Relaxed crystal structures

PbMnCl4 (I41/a), relaxed in r2SCAN+U:
{"group": "I4_1/a", "origin": 2, "cell": {"a": 6.649, "c": 14.365}, "sites": [["Pb", "4a", 0, 0.25, 0.125], ["Mn", "4b", 0, 0.25, 0.625], ["Cl", "16f", 0.1691, 0.0112, 0.2905]]}

TiCl2 (P-3m1), relaxed in r2SCAN+U:
{"group": "P-3m1", "cell": {"a": 3.738, "c": 6.053}, "sites": [["Ti", "1a", 0, 0, 0], ["Cl", "2d", "1/3", "2/3", 0.2297]]}

CsMnCl4 (P21/c), relaxed in r2SCAN+U:
{"group": "P2_1/c", "cell": {"a": 7.701, "b": 6.634, "c": 6.919, "beta": 89.97}, "sites": [["Cs", "2d", 0.5, 0, 0.5], ["Mn", "2a", 0, 0, 0], ["Cl", "4e", 0.0139, 0.303, 0.1629], ["Cl", "4e", 0.2975, -0.0152, 0.0001]]}

MnCl3 (C2/c), relaxed in r2SCAN+U:
{"group": "I2/a", "cell": {"a": 8.778, "b": 5.997, "c": 6.8, "beta": 93.62}, "sites": [["Mn", "4a", 0, 0, 0], ["Cl", "4e", 0.25, 0.1581, 0], ["Cl", "8f", 0.0746, -0.1905, 0.3341]]}

Rb3Mn2Cl8 (Amm2), relaxed in r2SCAN+U:
{"group": "Amm2", "cell": {"a": 7.11, "b": 7.098, "c": 15.934}, "sites": [["Mn", "2a", 0, 0, 0], ["Mn", "2b", 0.5, 0, 0.499], ["Rb", "2a", 0, 0, 0.6439], ["Rb", "2b", 0.5, 0, 0.8603], ["Rb", "2b", 0.5, 0, 0.1479], ["Cl", "2a", 0, 0, 0.1481], ["Cl", "2a", 0, 0, 0.8534], ["Cl", "2b", 0.5, 0, 0.654], ["Cl", "2b", 0.5, 0, 0.3502], ["Cl", "8f", 0.2522, 0.2479, 0.0034]]}

NaMnCl4 (P21/c), relaxed in r2SCAN+U:
{"group": "P2_1/c", "cell": {"a": 6.903, "b": 6.144, "c": 7.183, "beta": 109.84}, "sites": [["Na", "2d", 0.5, 0, 0.5], ["Mn", "2a", 0, 0, 0], ["Cl", "4e", 0.1146, 0.2869, -0.1456], ["Cl", "4e", 0.327, -0.1353, 0.1134]]}

CsMnCl4 (P4/mbm), relaxed in r2SCAN+U:
{"group": "P4/mbm", "cell": {"a": 6.964, "c": 7.684}, "sites": [["Cs", "2b", 0, 0, 0.5], ["Mn", "2d", 0, 0.5, 0], ["Cl", "4g", 0.2333, 0.7333, 0], ["Cl", "4f", 0, 0.5, 0.2987]]}

RbMnCl4 (Cm), relaxed in r2SCAN+U:
{"group": "Cm", "cell": {"a": 10.102, "b": 9.992, "c": 7.517, "beta": 109.6}, "sites": [["Rb", "4b", 0.344, 0.2498, 0.375], ["Mn", "2a", 0.0046, 0, 0.0181], ["Mn", "2a", 0.5049, 0, 0.0192], ["Cl", "2a", 0.2781, 0, 0.0292], ["Cl", "2a", 0.7362, 0, 0.0277], ["Cl", "4b", 0.0067, 0.2308, 0.0264], ["Cl", "2a", 0.0851, 0, 0.3422], ["Cl", "2a", 0.9256, 0, 0.7002], ["Cl", "2a", 0.5864, 0, 0.3436], ["Cl", "2a", 0.4249, 0, 0.701]]}

KMnCl4 (Aea2), relaxed in r2SCAN+U:
{"group": "Aea2", "cell": {"a": 7.074, "b": 7.07, "c": 14.888}, "sites": [["K", "4a", 0, 0, 0.65], ["Mn", "4a", 0, 0, 0.0051], ["Cl", "4a", 0, 0, 0.1601], ["Cl", "4a", 0, 0, 0.8551], ["Cl", "8b", 0.231, 0.2319, 0.0096]]}
